Relaxed structures from a DFT study of these cases:
- a Ge dangling bond (backed by three Ge) with N in place of the Ge near the interface of Al2O3 on Ge(001)
- a Ge dangling bond (backed by three Ge) near the interface of Al2O3 on Ge(001)

They can include metastable forms and reference structures, such as a clean host or a free molecule. Learned potentials proposed many of the starting structures, and made any amorphous part.

A periodic cell (Al52Ge95H3NO90, charge -2), relaxed in r2SCAN:
241
Lattice="11.3521 0 0 0 11.3521 0 0.9681 0.4424 29.8057" pbc="T T T"
O 8.485 8.76 0.068
Ge 5.043 10.561 0.402
Ge 2.012 2.058 0.511
Ge 4.406 4.245 0.469
Ge 7.454 1.41 0.656
Ge 7.526 7.345 0.811
Ge 9.838 9.704 0.89
Ge 0.928 6.409 1.015
N 10.927 5.086 1.258
Ge 0.219 3.36 1.799
Ge 3.336 0.315 1.858
Ge 5.992 2.94 1.899
Ge 9.212 5.713 1.867
Ge 3.078 5.711 1.991
Ge 5.882 8.787 1.959
Ge 0.176 8.464 2.133
Ge 8.778 0.105 2.187
Ge 7.492 4.432 3.233
Ge 1.765 10.121 3.207
Ge 10.312 1.669 3.308
Ge 4.489 7.274 3.311
Ge 4.644 1.588 3.477
Ge 1.786 4.274 3.51
Ge 7.348 10.021 3.537
Ge 10.139 7.189 3.641
Ge 0.37 0.186 4.704
Ge 6.014 5.855 4.678
Ge 8.806 2.982 4.76
Ge 3.087 8.677 4.75
Ge 5.991 0.143 4.904
Ge 3.214 2.935 4.923
Ge 0.339 5.757 4.876
Ge 8.766 8.661 4.975
Ge 4.636 4.445 6.22
Ge 10.228 4.363 6.243
Ge 1.719 7.249 6.246
Ge 4.523 10.056 6.229
Ge 10.28 10.138 6.218
Ge 1.747 1.518 6.272
Ge 7.434 1.575 6.268
Ge 7.342 7.202 6.288
Ge 3.161 5.82 7.632
Ge 0.281 8.656 7.645
Ge 8.855 0.157 7.673
Ge 0.296 2.955 7.659
Ge 5.999 2.997 7.662
Ge 8.817 5.791 7.663
Ge 5.935 8.653 7.673
Ge 3.147 11.454 7.69
Ge 4.575 1.556 9.088
Ge 10.251 1.562 9.117
Ge 1.728 4.397 9.069
Ge 7.426 4.378 9.098
Ge 4.535 7.234 9.089
Ge 10.219 7.232 9.096
Ge 1.706 10.048 9.078
Ge 7.397 10.077 9.074
Ge 6.016 0.162 10.525
Ge 3.095 2.929 10.496
Ge 8.825 2.968 10.538
Ge 5.996 5.825 10.457
Ge 11.66 5.811 10.519
Ge 3.103 8.637 10.496
Ge 8.785 8.644 10.514
Ge 11.683 11.489 10.496
Ge 4.563 4.39 11.808
Ge 7.356 7.217 11.95
Ge 4.519 10.082 11.865
Ge 10.229 10.11 11.876
Ge 1.694 1.523 12.004
Ge 7.44 1.562 12.008
Ge 10.269 4.355 11.956
Ge 1.698 7.265 11.968
Ge 3.179 5.773 13.249
Ge 5.941 3.047 13.303
Ge 8.823 5.775 13.316
Ge 5.867 8.661 13.292
Ge 11.624 8.764 13.348
Ge 3.141 11.427 13.382
Ge 8.949 11.508 13.412
Ge 11.551 2.857 13.457
Ge 1.802 4.309 14.637
Ge 7.346 10.087 14.597
Ge 4.652 1.493 14.714
Ge 10.186 7.302 14.677
Ge 7.463 4.317 14.784
Ge 4.476 7.203 14.755
Ge 1.647 10.153 14.919
Ge 10.129 1.616 15.157
Ge 11.751 5.87 15.825
Ge 6.442 0.491 15.974
Ge 6.262 6.052 15.989
Ge 8.554 8.576 16.022
Ge 3.112 2.793 16.102
Ge 2.772 8.349 16.152
Ge 7.955 2.453 16.369
Ge 0.576 0.428 16.578
O 7.46 7.241 16.686
O 1.471 7.05 16.837
H 11.029 5.171 16.993
O 1.78 1.908 17.105
H 5.903 11.475 17.343
O 6.388 3.141 17.385
O 9.098 9.495 17.381
O 3.574 9.107 17.48
O 3.589 3.55 17.653
O 5.773 5.848 17.726
O 8.717 2.316 18.07
O 11.727 10.987 18.103
O 6.471 9.151 18.211
Al 5.254 4.219 18.399
Al 6.598 7.344 18.545
Al 1.855 3.138 18.576
Al 0.989 6.75 18.59
Al 4.776 9.165 18.697
O 1.688 5.082 18.826
Al 7.059 2.415 18.978
O 11.422 3.05 18.993
Al 8.352 9.364 18.987
O 5.78 1.286 19.227
O 1.277 8.309 19.217
O 10.75 6.198 19.335
O 8.139 7.57 19.396
Al 11.709 9.769 19.396
Al 9.875 2.213 19.542
O 5.054 7.67 19.589
O 6.617 3.955 19.738
O 4.37 4.763 19.838
O 10.068 9.154 19.836
O 4.459 10.391 19.934
Al 11.211 4.572 20.038
O 7.716 10.656 20.039
O 2.499 3.002 20.236
Al 6.031 11.291 20.207
Al 2.715 4.921 20.346
Al 9.788 7.427 20.331
O 8.113 1.888 20.354
O 10.271 0.692 20.567
O 9.775 3.736 20.689
O 1.367 10.69 20.71
Al 5.63 4.417 21.145
O 2.966 6.566 21.107
Al 3.106 10.471 21.106
O 1.065 4.961 21.295
Al 4.534 7.498 21.29
Al 8.543 0.317 21.353
Al 8.411 3.119 21.614
Al 11.625 0.432 21.669
O 5.656 6.116 21.707
O 11.172 7.373 21.721
O 8.784 6.965 21.82
Al 2.728 2.383 21.884
Al 1.401 6.609 21.939
O 3.463 0.652 22.022
O 3.517 8.993 22.028
O 6.294 11.539 21.978
O 4.582 3.285 22.081
O 6.259 8.504 22.085
O 0.973 1.888 22.335
O 7.265 4.215 22.341
Al 7.079 6.967 22.282
O 8.82 1.671 22.582
O 8.524 10.332 22.661
Al 4.934 0.61 23.057
Al 10.046 7.097 23.062
Al 6.783 9.857 23.086
O 11.294 10.877 23.174
O 2.578 3.251 23.502
O 1.702 6.703 23.604
Al 4.297 3.451 23.833
Al 3.872 9.074 23.796
O 5.138 10.376 23.829
O 7.396 6.432 23.951
Al 9.77 10.243 23.977
Al 0.905 2.682 24.071
Al 7.101 4.586 24.104
O 10.379 5.776 24.236
O 10.023 8.452 24.178
O 4.816 1.813 24.331
Al 8.863 1.834 24.297
O 4.43 7.562 24.34
O 10.296 2.889 24.432
O 5.294 4.771 24.541
O 7.367 2.766 24.562
Al 1.064 10.896 24.595
Al 12.124 5.917 24.745
O 2.594 9.979 24.7
O 7.18 9.106 24.783
O 9.033 11.561 24.989
O 1.336 1.221 25.069
O 0.876 4.231 25.191
Al 9.922 4.394 25.398
Al 7.629 7.453 25.379
Al 4.866 6.349 25.456
O 11.216 10.061 25.604
O 8.146 4.713 25.674
Al 10.702 8.257 25.956
O 6.596 0.398 26.145
Al 5.164 1.453 26.079
O 12.001 6.978 26.158
Al 6.441 9.99 26.189
Al 7.297 3.236 26.327
O 9.033 7.637 26.409
Al 3.264 10.097 26.436
O 3.725 0.561 26.519
O 6.312 6.884 26.465
O 2.762 3.087 26.653
O 3.722 5.891 26.733
O 4.902 9.547 26.729
Al 8.395 11.677 26.733
Al 2.133 1.429 26.804
O 5.659 2.967 26.822
O 8.521 2.146 26.882
Al 0.885 3.824 26.972
O 10.436 4.047 27.046
O 2.713 8.487 27.138
Al 2.056 6.797 27.349
O 7.912 9.968 27.279
O 1.69 10.957 27.266
O 11.924 2.152 27.489
Al 11.257 10.565 27.468
Al 3.434 4.351 27.614
O 9.976 11.739 27.581
O 10.69 8.902 27.667
Al 10.131 2.275 27.771
O 1.739 5.057 27.883
Al 8.951 8.683 27.954
Al 6.317 6.869 28.279
Al 3.61 8.481 28.708
O 6.258 5.228 28.877
O 7.91 7.523 28.873
H 5.534 10.467 28.873
O 2.593 1.389 28.993
Al 2.098 11.075 29.046
O 2.291 7.241 29.124
O 5.093 7.737 29.082
O 3.981 3.803 29.31
O 11.737 10.803 29.327
O 9.588 2.601 29.419
O 7.323 0.735 29.583
O 3.21 9.924 29.573

A periodic cell (Al52Ge95H3NO90, charge -1, net moment 1 μB), relaxed in r2SCAN:
241
Lattice="11.3521 0 0 0 11.3521 0 0.9681 0.4424 29.8057" pbc="T T T"
O 8.491 8.758 0.074
Ge 5.032 10.547 0.401
Ge 2.006 2.051 0.516
Ge 4.405 4.235 0.469
Ge 7.454 1.402 0.653
Ge 7.541 7.343 0.801
Ge 9.843 9.705 0.885
Ge 0.928 6.404 1.014
N 10.923 5.08 1.297
Ge 0.246 3.369 1.849
Ge 3.34 0.322 1.87
Ge 5.996 2.937 1.896
Ge 9.225 5.736 1.923
Ge 3.083 5.709 1.986
Ge 5.893 8.777 1.964
Ge 0.186 8.469 2.123
Ge 8.781 0.102 2.183
Ge 7.492 4.421 3.241
Ge 1.77 10.121 3.204
Ge 10.305 1.669 3.309
Ge 4.489 7.271 3.311
Ge 4.653 1.592 3.481
Ge 1.807 4.299 3.534
Ge 7.354 10.021 3.538
Ge 10.173 7.214 3.663
Ge 0.378 0.193 4.705
Ge 6.022 5.861 4.683
Ge 8.813 2.985 4.772
Ge 3.098 8.686 4.755
Ge 5.996 0.142 4.905
Ge 3.221 2.932 4.929
Ge 0.352 5.766 4.897
Ge 8.766 8.665 4.98
Ge 4.642 4.445 6.219
Ge 4.532 10.061 6.235
Ge 10.284 10.142 6.215
Ge 1.751 1.521 6.277
Ge 7.437 1.574 6.27
Ge 10.234 4.368 6.25
Ge 7.348 7.205 6.295
Ge 1.731 7.26 6.255
Ge 3.178 5.832 7.639
Ge 8.863 0.162 7.676
Ge 0.301 2.958 7.663
Ge 6.007 3.001 7.666
Ge 8.823 5.794 7.667
Ge 0.292 8.671 7.651
Ge 5.942 8.657 7.675
Ge 3.152 11.457 7.692
Ge 4.579 1.559 9.087
Ge 10.258 1.568 9.119
Ge 1.736 4.401 9.066
Ge 7.433 4.384 9.1
Ge 4.548 7.242 9.097
Ge 10.225 7.237 9.094
Ge 1.715 10.058 9.084
Ge 7.404 10.079 9.075
Ge 6.023 0.167 10.525
Ge 3.106 2.937 10.499
Ge 8.828 2.97 10.535
Ge 6.005 5.829 10.46
Ge 11.67 5.819 10.516
Ge 3.11 8.642 10.497
Ge 8.795 8.65 10.518
Ge 11.689 11.496 10.497
Ge 4.573 4.396 11.81
Ge 10.275 4.356 11.945
Ge 7.364 7.219 11.95
Ge 4.526 10.085 11.863
Ge 10.239 10.115 11.877
Ge 1.702 1.527 12.001
Ge 7.449 1.565 12.007
Ge 1.707 7.27 11.967
Ge 3.187 5.778 13.248
Ge 5.946 3.046 13.301
Ge 8.838 5.781 13.316
Ge 5.878 8.67 13.295
Ge 11.632 8.767 13.346
Ge 3.152 11.433 13.385
Ge 8.961 11.515 13.41
Ge 11.565 2.866 13.453
Ge 1.815 4.314 14.636
Ge 7.363 10.092 14.596
Ge 4.661 1.495 14.72
Ge 10.2 7.307 14.68
Ge 7.463 4.326 14.773
Ge 4.482 7.21 14.751
Ge 1.651 10.157 14.914
Ge 10.135 1.627 15.148
Ge 11.77 5.879 15.825
Ge 6.46 0.496 15.974
Ge 6.267 6.059 15.987
Ge 8.562 8.577 16.024
Ge 3.118 2.793 16.102
Ge 2.779 8.358 16.151
Ge 7.947 2.474 16.369
Ge 0.577 0.437 16.569
O 7.471 7.24 16.677
O 1.492 7.057 16.829
H 11.046 5.183 16.992
O 1.779 1.911 17.093
O 6.386 3.144 17.376
O 9.102 9.5 17.38
H 5.947 11.507 17.36
O 3.58 9.122 17.471
O 3.591 3.55 17.648
O 5.777 5.851 17.72
O 8.713 2.323 18.059
O 11.721 10.993 18.088
O 6.472 9.149 18.201
Al 5.252 4.224 18.397
Al 6.596 7.346 18.55
Al 1.849 3.144 18.574
Al 0.995 6.754 18.59
Al 4.778 9.17 18.695
O 1.692 5.086 18.815
Al 7.055 2.412 18.974
O 11.416 3.055 18.984
Al 8.351 9.365 18.986
O 5.779 1.279 19.213
O 1.276 8.319 19.2
O 10.752 6.202 19.33
O 8.139 7.571 19.392
Al 11.704 9.774 19.387
Al 9.872 2.215 19.538
O 5.053 7.672 19.584
O 6.61 3.951 19.732
O 4.367 4.767 19.832
O 10.067 9.157 19.833
O 4.456 10.392 19.931
Al 11.203 4.574 20.036
O 7.708 10.655 20.038
O 2.495 3.003 20.229
Al 6.024 11.293 20.21
O 8.111 1.886 20.345
Al 2.712 4.922 20.342
Al 9.788 7.429 20.331
O 10.266 0.69 20.558
O 9.769 3.736 20.684
O 1.361 10.692 20.701
Al 5.624 4.416 21.142
O 2.961 6.568 21.101
Al 3.099 10.47 21.101
O 1.061 4.961 21.287
Al 4.531 7.498 21.285
Al 8.542 11.664 21.347
Al 8.406 3.117 21.609
Al 11.619 0.43 21.663
O 5.653 6.115 21.701
O 11.168 7.371 21.72
O 8.778 6.965 21.819
Al 2.719 2.383 21.879
Al 1.398 6.607 21.938
O 3.452 0.65 22.021
O 3.51 8.992 22.024
O 6.279 11.534 21.981
O 4.571 3.287 22.076
O 6.246 8.502 22.088
O 0.963 1.888 22.328
O 7.257 4.208 22.339
Al 7.074 6.966 22.282
O 8.813 1.667 22.574
O 8.513 10.329 22.659
Al 4.92 0.606 23.061
Al 10.04 7.092 23.061
Al 6.771 9.857 23.088
O 11.285 10.871 23.166
O 2.567 3.249 23.498
O 1.698 6.696 23.604
Al 4.286 3.451 23.828
Al 3.862 9.068 23.789
O 5.125 10.373 23.84
O 7.387 6.428 23.95
Al 9.76 10.239 23.971
Al 0.894 2.679 24.063
Al 7.094 4.581 24.103
O 10.374 5.772 24.236
O 10.015 8.448 24.176
O 4.805 1.815 24.329
Al 8.855 1.828 24.289
O 10.287 2.884 24.431
O 4.422 7.565 24.355
O 5.286 4.768 24.541
O 7.36 2.758 24.564
Al 1.056 10.885 24.583
Al 12.119 5.909 24.743
O 2.586 9.97 24.699
O 7.163 9.104 24.79
O 9.025 11.557 24.987
O 1.326 1.212 25.056
O 0.868 4.224 25.193
Al 9.916 4.388 25.398
Al 7.619 7.451 25.376
Al 4.861 6.342 25.458
O 11.212 10.055 25.601
O 8.139 4.707 25.674
Al 10.699 8.249 25.951
O 6.581 0.393 26.148
Al 5.153 1.453 26.075
O 11.995 6.967 26.16
Al 6.422 9.985 26.197
Al 7.287 3.231 26.327
O 9.025 7.632 26.405
Al 3.255 10.088 26.434
O 3.716 0.553 26.511
O 6.306 6.881 26.47
O 2.757 3.074 26.651
O 3.722 5.88 26.74
Al 8.384 11.673 26.728
Al 2.119 1.418 26.774
O 5.646 2.968 26.825
O 4.891 9.547 26.782
O 8.505 2.14 26.897
Al 0.881 3.814 26.972
O 10.43 4.035 27.048
O 2.705 8.475 27.138
Al 2.052 6.783 27.349
O 7.898 9.964 27.284
O 1.685 10.951 27.264
O 11.921 2.139 27.483
Al 11.249 10.56 27.457
Al 3.437 4.334 27.608
O 9.966 11.731 27.579
O 10.682 8.897 27.664
Al 10.125 2.265 27.766
O 1.739 5.041 27.889
Al 8.943 8.677 27.936
Al 6.313 6.861 28.281
Al 3.62 8.48 28.695
O 6.26 5.22 28.884
O 7.915 7.516 28.877
H 5.519 10.459 28.873
O 2.584 1.38 29.016
Al 2.095 11.066 29.039
O 2.287 7.233 29.128
O 5.091 7.722 29.101
O 3.977 3.789 29.323
O 11.734 10.798 29.323
O 9.594 2.589 29.424
O 7.311 0.725 29.602
O 3.204 9.913 29.577

A periodic cell (Al52Ge95H3NO90), relaxed in r2SCAN:
241
Lattice="11.3521 0 0 0 11.3521 0 0.9681 0.4424 29.8057" pbc="T T T"
O 8.51 8.766 0.081
Ge 5.043 10.537 0.409
Ge 2 2.046 0.503
Ge 4.417 4.217 0.459
Ge 7.466 1.401 0.652
Ge 7.591 7.341 0.796
Ge 9.862 9.717 0.877
Ge 0.969 6.429 0.964
N 10.947 5.099 1.321
Ge 3.353 0.338 1.873
Ge 6.011 2.934 1.892
Ge 0.287 3.401 1.891
Ge 3.112 5.723 1.954
Ge 9.271 5.76 1.982
Ge 5.932 8.766 1.973
Ge 0.22 8.484 2.093
Ge 8.801 0.109 2.177
Ge 7.513 4.41 3.241
Ge 1.792 10.127 3.192
Ge 10.314 1.684 3.301
Ge 4.51 7.27 3.302
Ge 4.674 1.598 3.482
Ge 1.854 4.345 3.541
Ge 7.384 10.026 3.537
Ge 10.242 7.251 3.676
Ge 0.402 0.208 4.693
Ge 6.05 5.87 4.679
Ge 3.126 8.697 4.749
Ge 8.835 2.99 4.781
Ge 6.015 0.141 4.902
Ge 3.239 2.936 4.923
Ge 0.387 5.78 4.912
Ge 8.79 8.67 4.978
Ge 4.664 4.45 6.208
Ge 10.257 4.378 6.249
Ge 4.553 10.067 6.234
Ge 10.305 10.154 6.204
Ge 1.769 1.531 6.273
Ge 7.454 1.576 6.267
Ge 7.372 7.211 6.293
Ge 1.761 7.278 6.26
Ge 3.21 5.845 7.638
Ge 8.883 0.168 7.673
Ge 0.318 2.965 7.66
Ge 6.027 3.008 7.662
Ge 8.842 5.8 7.664
Ge 0.318 8.692 7.65
Ge 5.963 8.663 7.671
Ge 3.17 11.464 7.686
Ge 4.595 1.566 9.081
Ge 10.276 1.576 9.115
Ge 1.756 4.408 9.056
Ge 7.451 4.392 9.095
Ge 10.242 7.248 9.084
Ge 4.574 7.253 9.098
Ge 1.737 10.072 9.085
Ge 7.423 10.085 9.07
Ge 6.039 0.173 10.519
Ge 3.125 2.947 10.495
Ge 8.839 2.973 10.527
Ge 6.023 5.833 10.459
Ge 11.688 5.829 10.504
Ge 3.126 8.648 10.492
Ge 8.813 8.658 10.515
Ge 0.351 11.504 10.494
Ge 4.589 4.403 11.809
Ge 10.287 4.362 11.931
Ge 7.379 7.223 11.946
Ge 4.54 10.091 11.856
Ge 10.253 10.124 11.873
Ge 1.715 1.534 11.993
Ge 7.462 1.572 12.003
Ge 1.721 7.278 11.96
Ge 3.197 5.784 13.242
Ge 5.954 3.046 13.299
Ge 8.854 5.787 13.313
Ge 5.891 8.677 13.291
Ge 11.641 8.771 13.34
Ge 11.577 2.874 13.444
Ge 3.163 11.438 13.38
Ge 8.974 11.523 13.405
Ge 1.823 4.32 14.628
Ge 7.376 10.099 14.59
Ge 4.665 1.499 14.72
Ge 4.485 7.22 14.744
Ge 10.209 7.316 14.68
Ge 7.466 4.335 14.765
Ge 1.653 10.163 14.905
Ge 10.135 1.645 15.141
Ge 11.779 5.883 15.819
Ge 6.465 0.496 15.971
Ge 6.267 6.067 15.979
Ge 8.565 8.582 16.025
Ge 3.116 2.794 16.099
Ge 2.776 8.363 16.146
Ge 7.924 2.489 16.373
Ge 0.569 0.444 16.558
O 7.472 7.244 16.665
O 1.5 7.058 16.823
H 11.049 5.185 16.98
O 1.769 1.915 17.08
O 6.369 3.141 17.369
O 9.091 9.508 17.381
H 5.966 11.519 17.367
O 3.572 9.132 17.463
O 3.582 3.553 17.641
O 5.775 5.852 17.709
O 8.694 2.322 18.054
O 11.708 10.994 18.073
O 6.46 9.149 18.191
Al 5.238 4.229 18.392
Al 6.584 7.347 18.546
Al 1.828 3.145 18.567
Al 0.983 6.752 18.586
Al 4.768 9.173 18.689
O 1.677 5.083 18.805
Al 7.033 2.405 18.975
O 11.396 3.053 18.977
Al 8.335 9.367 18.987
O 5.761 1.266 19.207
O 1.258 8.321 19.187
O 10.738 6.201 19.325
O 8.126 7.571 19.387
Al 11.684 9.775 19.376
Al 9.852 2.211 19.535
O 5.041 7.672 19.575
O 6.588 3.945 19.727
O 4.35 4.774 19.823
O 10.049 9.158 19.832
O 4.436 10.387 19.929
Al 11.18 4.571 20.032
O 7.683 10.646 20.047
O 2.478 3.001 20.219
Al 6 11.288 20.22
O 8.089 1.879 20.343
Al 2.694 4.918 20.334
Al 9.771 7.428 20.327
O 10.242 0.683 20.549
O 9.748 3.73 20.681
O 1.338 10.69 20.691
Al 5.603 4.415 21.137
O 2.938 6.566 21.092
Al 3.074 10.467 21.09
O 1.043 4.955 21.28
Al 4.509 7.492 21.269
Al 8.524 11.653 21.348
Al 8.384 3.11 21.607
Al 11.595 0.426 21.652
O 5.633 6.115 21.697
O 11.147 7.364 21.719
O 8.753 6.965 21.814
Al 2.694 2.382 21.87
Al 1.377 6.6 21.934
O 3.42 0.645 22.019
O 3.485 8.983 22.011
O 6.236 11.518 21.994
O 4.541 3.293 22.066
O 6.214 8.501 22.108
O 0.935 1.887 22.316
O 7.234 4.198 22.34
Al 7.051 6.968 22.282
O 8.789 1.658 22.572
O 8.474 10.323 22.673
Al 4.879 0.595 23.068
Al 10.015 7.087 23.056
Al 6.731 9.858 23.111
O 11.248 10.868 23.153
O 2.54 3.244 23.492
O 1.686 6.689 23.6
Al 4.26 3.453 23.817
Al 3.824 9.054 23.77
O 5.078 10.368 23.867
Al 0.865 2.677 24.048
O 7.364 6.426 23.952
Al 9.73 10.235 23.972
Al 7.074 4.573 24.102
O 10.353 5.766 24.23
O 9.982 8.442 24.175
O 4.785 1.819 24.323
Al 8.829 1.818 24.286
O 10.261 2.875 24.428
O 4.4 7.584 24.398
O 5.265 4.765 24.537
O 7.337 2.746 24.574
Al 1.022 10.881 24.561
Al 12.1 5.902 24.736
O 2.552 9.966 24.677
O 7.1 9.103 24.832
O 1.297 1.205 25.036
O 8.989 11.55 24.996
O 0.842 4.216 25.19
Al 9.898 4.382 25.393
Al 7.598 7.451 25.375
Al 4.848 6.33 25.462
O 11.187 10.052 25.59
O 8.12 4.699 25.674
Al 10.684 8.239 25.941
Al 5.128 1.455 26.066
O 11.97 6.95 26.159
O 6.532 11.716 26.177
Al 7.266 3.227 26.334
Al 6.364 9.958 26.264
O 9.006 7.631 26.401
Al 3.207 10.089 26.407
O 3.691 0.54 26.475
O 6.297 6.873 26.48
O 2.741 3.062 26.643
Al 2.092 1.412 26.734
O 3.714 5.868 26.745
Al 8.348 11.66 26.735
O 5.619 2.967 26.826
O 8.467 2.126 26.922
Al 12.211 3.807 26.968
O 10.407 4.02 27.045
O 4.836 9.544 26.955
O 2.68 8.459 27.074
O 1.667 10.948 27.243
Al 2.042 6.779 27.343
O 7.862 9.95 27.319
Al 11.232 10.557 27.444
O 11.905 2.125 27.47
Al 3.422 4.321 27.599
O 9.941 11.718 27.58
O 10.671 8.892 27.656
Al 10.107 2.254 27.757
O 1.725 5.029 27.89
Al 8.937 8.668 27.925
Al 6.351 6.82 28.287
Al 3.752 8.539 28.54
O 6.299 5.179 28.886
O 7.954 7.484 28.889
H 5.527 10.459 28.884
O 2.576 1.371 29.022
Al 2.106 11.049 29.012
O 2.327 7.248 29.093
O 5.128 7.684 29.101
O 3.975 3.78 29.326
O 11.742 10.794 29.308
O 9.608 2.584 29.428
O 3.237 9.902 29.509
O 7.316 0.721 29.621
